Relaxed structures: Pmmn Ag3Sn(100) on Fd-3m ZnRh2O4(111)

2 cells of Ag3Sn(100) on 2 of ZnRh2O4(111), with [010] along [1-10]; the film is strained by +0.8% and −0.1% in the plane and −0.1% along its normal. The learned potential PET-MAD placed the film on the substrate, for up to three pairs of terminations. DFT then relaxed up to 6 Å on each side of the interface, with the rest of the substrate held and the rest of the film rigid, and the same atoms of each slab alone.

The interface (30 Ag, 80 O, 40 Rh, 10 Sn and 20 Zn atoms), relaxed in r2SCAN+rVV10:
180
Lattice="-3.0072 5.2085 0 -9.0215 -5.2085 0 0 0 50.4" pbc="T T F"
Rh -3.06 5.176 7.35
Zn -8.978 -1.714 8.493
O -9.037 -3.63 8.61
O -10.666 -0.806 8.611
Zn -6.087 3.428 8.564
O -4.386 4.411 8.645
O -7.41 -0.807 8.735
O -4.621 -0.787 8.738
O -5.997 1.598 8.741
O -9.022 1.732 8.822
O -3.004 1.735 8.822
Rh -6.011 -1.728 9.811
Rh -10.523 0.867 9.816
Rh -7.507 0.865 9.813
Rh -4.516 0.862 9.821
Rh -1.513 0.866 9.833
Rh -3.011 3.463 9.83
O -6.012 -0.001 10.945
O -3.01 5.205 10.939
O -7.411 -2.695 11.006
O -4.623 -2.669 11.016
O -9.046 0.136 11.006
O -2.985 0.137 11.023
O -1.628 2.533 11.007
O -4.379 2.554 11.021
Zn -9.013 -1.734 11.686
Zn -6.02 3.466 11.683
Rh -9.018 1.737 12.277
Rh -3.01 1.734 12.288
Zn -6.014 0 12.899
Zn 0 0 12.899
O -7.402 -4.273 13.561
O -6.014 -1.87 13.561
O -7.634 0.935 13.561
O -4.395 0.935 13.561
O -1.62 0.935 13.561
O -3.007 3.338 13.561
O -9.021 -1.736 13.655
O -3.007 -1.736 13.655
Rh -7.518 -2.604 14.741
Rh -4.511 -2.604 14.741
Rh -9.021 0 14.741
Rh -3.007 0 14.741
Rh -4.511 2.604 14.741
Rh -1.504 2.604 14.741
O -6.014 -3.472 15.827
O -3.007 1.736 15.827
O -9.021 -3.338 15.921
O -10.409 -0.935 15.921
O -7.634 -0.935 15.921
O -4.395 -0.935 15.921
O -1.62 -0.935 15.921
O -6.014 1.87 15.921
Zn -6.014 0 16.582
Zn 0 0 16.582
Rh -9.021 -1.736 17.196
Rh -3.007 -1.736 17.196
Zn -6.014 -3.472 17.81
Zn -3.007 1.736 17.81
O -10.409 -2.537 18.471
O -7.634 -2.537 18.471
O -4.395 -2.537 18.471
O -9.021 -0.134 18.471
O -3.007 -0.134 18.471
O -4.627 2.671 18.471
O -6.014 0 18.566
O 0 0 18.566
Rh -9.021 -3.472 19.652
Rh -10.525 -0.868 19.652
Rh -7.518 -0.868 19.652
Rh -4.511 -0.868 19.652
Rh -1.504 -0.868 19.652
Rh -6.014 1.736 19.652
O -9.021 -1.736 20.737
O -3.007 -1.736 20.737
O -7.634 -4.407 20.832
O -6.014 -1.602 20.832
O -7.402 0.801 20.832
O -4.627 0.801 20.832
O -1.388 0.801 20.832
O -3.007 3.606 20.832
Zn -6.014 -3.472 21.493
Zn -3.007 1.736 21.493
Rh -6.014 0 22.107
Rh 0 0 22.107
Zn -9.021 -1.736 22.721
Zn -3.007 -1.736 22.721
O -9.021 -3.606 23.382
O -10.641 -0.801 23.382
O -7.402 -0.801 23.382
O -4.627 -0.801 23.382
O -1.388 -0.801 23.382
O -6.014 1.602 23.382
O -6.014 -3.472 23.477
O -3.007 1.736 23.477
Rh -7.518 -4.34 24.562
Rh -6.014 -1.736 24.562
Rh -7.518 0.868 24.562
Rh -4.511 0.868 24.562
Rh -1.504 0.868 24.562
Rh -3.007 3.472 24.562
O -6.014 0 25.648
O 0 0 25.648
O -7.402 -2.671 25.743
O -4.627 -2.671 25.743
O -9.021 0.134 25.743
O -3.007 0.134 25.743
O -4.395 2.537 25.743
O -1.62 2.537 25.743
Zn -9.019 -1.733 26.425
Zn -3.011 -1.738 26.372
Rh -6.029 -3.474 27.027
Rh -2.992 1.744 27.001
Zn -8.998 -5.195 27.627
Zn -6.039 -0.001 27.629
O -4.401 0.943 28.249
O -7.414 -4.254 28.324
O -6.04 -1.875 28.294
O -3.026 -1.735 28.345
O -7.649 0.945 28.301
O -1.59 0.966 28.273
O -2.968 3.339 28.265
O -9.007 -1.701 28.421
Rh -4.515 -2.585 29.446
Rh -3.002 0.033 29.406
Rh -4.492 2.61 29.41
Rh -10.513 -2.578 29.521
Rh -7.533 -2.562 29.532
Rh -9.02 0.011 29.518
O -1.624 -0.927 30.536
O -3.014 1.744 30.501
O -6.024 -3.442 30.578
O -10.459 -0.904 30.575
O -7.556 -0.858 30.559
O -4.36 -0.902 30.591
O -5.989 1.931 30.608
O -9.03 -3.289 30.694
Zn -0.029 0.038 31.054
Zn -5.971 0.055 31.243
Sn -2.954 -1.657 32.004
Sn -6.313 -3.596 32.735
Rh -8.912 -3.446 33.018
Ag -10.487 -1.109 32.967
Ag -7.774 -0.947 33.003
Ag -2.891 1.597 33.07
Ag -5.078 -1.066 33.602
Ag -6.54 1.418 33.61
Ag -4.067 4.569 33.576
Sn -9.284 -2.141 35.349
Ag -10.937 0.469 35.476
Sn -4.811 0.67 35.735
Ag -3.238 3.112 35.715
Ag -6.356 3.241 35.727
Ag -6.371 -2.174 35.766
Ag -7.936 0.45 35.783
Ag -1.85 0.632 35.788
Ag -9.351 -3.803 38.088
Ag -10.854 -1.198 38.088
Ag -7.81 -1.182 38.088
Ag -4.841 -1.198 38.088
Sn -9.322 1.42 38.088
Ag -6.344 1.407 38.088
Ag -3.3 1.422 38.088
Sn -4.811 4.024 38.088
Sn -9.366 -2.07 40.47
Ag -6.318 -2.098 40.487
Sn -4.855 0.535 40.47
Ag -1.807 0.506 40.487
Ag -10.828 0.557 40.477
Ag -7.86 0.577 40.485
Ag -6.317 3.161 40.477
Ag -3.35 3.182 40.485
Ag -9.333 -3.816 42.814
Ag -10.853 -1.172 42.815
Ag -7.798 -1.168 42.831
Ag -4.822 -1.211 42.814
Ag -6.342 1.433 42.815
Ag -3.288 1.437 42.831
Sn -9.316 1.427 43.075
Sn -4.806 4.032 43.075

The strained slab of Pmmn Ag3Sn(100) alone (30 Ag and 10 Sn atoms), relaxed in r2SCAN+rVV10:
40
Lattice="-3.0072 5.2085 0 -9.0215 -5.2085 0 0 0 23.04" pbc="T T F"
Sn -9.337 1.447 6.62
Sn -4.826 4.051 6.62
Ag -9.345 -3.789 6.748
Ag -4.835 -1.184 6.748
Ag -10.866 -1.149 6.748
Ag -7.797 -1.136 6.749
Ag -6.356 1.455 6.748
Ag -3.286 1.468 6.748
Ag -6.325 -2.065 9.122
Sn -9.365 -2.043 9.099
Ag -1.814 0.54 9.122
Ag -10.851 0.572 9.126
Ag -7.862 0.6 9.122
Sn -4.855 0.562 9.099
Ag -6.34 3.178 9.125
Ag -3.352 3.204 9.121
Ag -9.363 -3.777 11.521
Ag -10.866 -1.172 11.52
Ag -7.822 -1.156 11.52
Ag -4.852 -1.173 11.521
Sn -9.333 1.446 11.52
Ag -6.355 1.432 11.52
Ag -3.311 1.448 11.52
Sn -4.822 4.05 11.52
Ag -6.329 -2.072 13.919
Sn -9.377 -2.044 13.902
Ag -1.819 0.532 13.919
Ag -10.839 0.582 13.909
Ag -7.872 0.603 13.917
Sn -4.866 0.56 13.902
Ag -6.328 3.187 13.909
Ag -3.361 3.207 13.917
Ag -9.344 -3.79 16.246
Ag -4.833 -1.186 16.246
Ag -10.864 -1.146 16.247
Ag -6.353 1.458 16.247
Ag -7.81 -1.142 16.263
Ag -3.299 1.462 16.263
Sn -9.328 1.453 16.507
Sn -4.817 4.057 16.507
